Relaxed crystal structures

PtIn2Te2Se2 (P3m1), relaxed in r2SCAN+rVV10:
{"group": "P3m1", "cell": {"a": 3.994, "c": 14.585}, "sites": [["Pt", "1a", 0, 0, 0], ["Te", "1b", "1/3", "2/3", 0.0952], ["Te", "1c", "2/3", "1/3", 0.9048], ["Se", "1a", 0, 0, 0.3187], ["Se", "1a", 0, 0, 0.6868], ["In", "1b", "1/3", "2/3", 0.4071], ["In", "1b", "1/3", "2/3", 0.5984]]}

In3Mo2Te4Se3 (P-6), relaxed in r2SCAN+rVV10:
{"group": "P-6", "cell": {"a": 7.034, "c": 16.231}, "sites": [["Mo", "1a", 0, 0, 0], ["Mo", "3j", 0.5029, 0.001, 0], ["Te", "2i", "2/3", "1/3", 0.1119], ["Te", "6l", 0.1638, 0.3335, 0.111], ["In", "6l", 0.3327, -0.0006, 0.414], ["Se", "6l", 0.6666, 0.0012, 0.3371]]}

In3W2Te3Se4 (P-6), relaxed in r2SCAN+rVV10:
{"group": "P-6", "cell": {"a": 6.956, "c": 15.981}, "sites": [["W", "1a", 0, 0, 0], ["W", "3j", 0.506, 0.0119, 0], ["Se", "2i", "2/3", "1/3", 0.1026], ["Te", "6l", 0.1673, 0.3346, 0.1134], ["In", "6l", 0.3332, 0.0005, 0.4128], ["Se", "2g", 0, 0, 0.3327], ["Se", "2h", "1/3", "2/3", 0.3335], ["Se", "2i", "2/3", "1/3", 0.3329]]}

PtIn2Te2Se2 (P-3m1), relaxed in r2SCAN+rVV10:
{"group": "P-3m1", "cell": {"a": 4.015, "c": 14.284}, "sites": [["Pt", "1a", 0, 0, 0], ["Te", "2d", "1/3", "2/3", 0.0963], ["Se", "2d", "2/3", "1/3", 0.313], ["In", "2c", 0, 0, 0.4023]]}

RbInTeSe (R3m), relaxed in r2SCAN+rVV10:
{"group": "R3m", "cell": {"a": 4.241, "c": 24.528}, "sites": [["Rb", "3a", 0, 0, 0], ["In", "3a", 0, 0, 0.4888], ["Te", "3a", 0, 0, 0.2228], ["Se", "3a", 0, 0, 0.7618]]}

BaIn2Te2Se2 (Pnma), relaxed in r2SCAN+rVV10:
{"group": "Pnma", "cell": {"a": 12.866, "b": 4.244, "c": 15.343}, "sites": [["Ba", "4c", 0.7665, 0.25, 0.6833], ["In", "4c", 0.4234, 0.25, 0.1052], ["In", "4c", 0.4332, 0.25, 0.6091], ["Se", "4c", 0.2054, 0.25, 0.1536], ["Te", "4c", 0.1292, 0.25, 0.4745], ["Se", "4c", 0.5308, 0.25, 0.7835], ["Te", "4c", 0.4098, 0.25, 0.4206]]}

Rb2InIrTe2S2 (R-3m), relaxed in r2SCAN+rVV10:
{"group": "R-3m", "cell": {"a": 4.034, "c": 46.413}, "sites": [["Ir", "3a", 0, 0, 0], ["In", "3b", 0, 0, 0.5], ["Te", "6c", 0, 0, 0.3617], ["Rb", "6c", 0, 0, 0.2464], ["S", "6c", 0, 0, 0.1371]]}

Cs2InIrTe2Se2 (R-3m), relaxed in r2SCAN+rVV10:
{"group": "R-3m", "cell": {"a": 4.126, "c": 49.382}, "sites": [["Ir", "3a", 0, 0, 0], ["In", "3b", 0, 0, 0.5], ["Te", "6c", 0, 0, 0.359], ["Cs", "6c", 0, 0, 0.25], ["Se", "6c", 0, 0, 0.1367]]}

Cs2InIrTe2Se2 (R-3m), relaxed in r2SCAN:
{"group": "R-3m", "cell": {"a": 4.147, "c": 49.711}, "sites": [["Ir", "3a", 0, 0, 0], ["In", "3b", 0, 0, 0.5], ["Te", "6c", 0, 0, 0.3588], ["Cs", "6c", 0, 0, 0.25], ["Se", "6c", 0, 0, 0.1369]]}

Cs2InRhTe2Se2 (R-3m), relaxed in r2SCAN:
{"group": "R-3m", "cell": {"a": 4.147, "c": 49.795}, "sites": [["Rh", "3a", 0, 0, 0], ["In", "3b", 0, 0, 0.5], ["Te", "6c", 0, 0, 0.3589], ["Cs", "6c", 0, 0, 0.2498], ["Se", "6c", 0, 0, 0.137]]}

Cs2InRhTe2Se2 (R-3m), relaxed in r2SCAN+rVV10:
{"group": "R-3m", "cell": {"a": 4.123, "c": 49.468}, "sites": [["Rh", "3a", 0, 0, 0], ["In", "3b", 0, 0, 0.5], ["Te", "6c", 0, 0, 0.3591], ["Cs", "6c", 0, 0, 0.2499], ["Se", "6c", 0, 0, 0.1367]]}

Cs2InRhTe2Se2 (P2/m), relaxed in r2SCAN+rVV10:
{"group": "P2/m", "cell": {"a": 7.377, "b": 4.151, "c": 16.802, "beta": 96.06}, "sites": [["Rh", "1a", 0, 0, 0], ["Rh", "1e", 0.5, 0.5, 0], ["Te", "2m", 0.686, 0, 0.0746], ["Te", "2n", 0.1866, 0.5, 0.0736], ["Cs", "2m", 0.3937, 0, 0.2423], ["Cs", "2n", 0.9038, 0.5, 0.2433], ["Se", "2m", 0.1036, 0, 0.3976], ["Se", "2n", 0.5944, 0.5, 0.3966], ["In", "2m", 0.783, 0, 0.4522]]}

CsInSe2 (P2/m), no spin, relaxed in r2SCAN+rVV10:
{"group": "P2/m", "cell": {"a": 8.284, "b": 4.164, "c": 8.377, "beta": 95.11}, "sites": [["Cs", "1b", 0, 0.5, 0], ["Cs", "1d", 0.5, 0, 0], ["Se", "2m", 0.8666, 0, 0.2956], ["Se", "2n", 0.332, 0.5, 0.3027], ["In", "2m", 0.177, 0, 0.4044]]}

CsInSe2 (R-3m), no spin, relaxed in r2SCAN+rVV10:
{"group": "R-3m", "cell": {"a": 4.102, "c": 24.791}, "sites": [["Cs", "3a", 0, 0, 0], ["In", "3b", 0, 0, 0.5], ["Se", "6c", 0, 0, 0.2266]]}

Cs2InRhTe2Se2 (P-3m1), relaxed in r2SCAN+rVV10:
{"group": "P-3m1", "cell": {"a": 4.122, "c": 16.458}, "sites": [["Rh", "1a", 0, 0, 0], ["In", "1b", 0, 0, 0.5], ["Te", "2d", "1/3", "2/3", 0.0775], ["Cs", "2d", "2/3", "1/3", 0.2504], ["Se", "2d", "1/3", "2/3", 0.41]]}
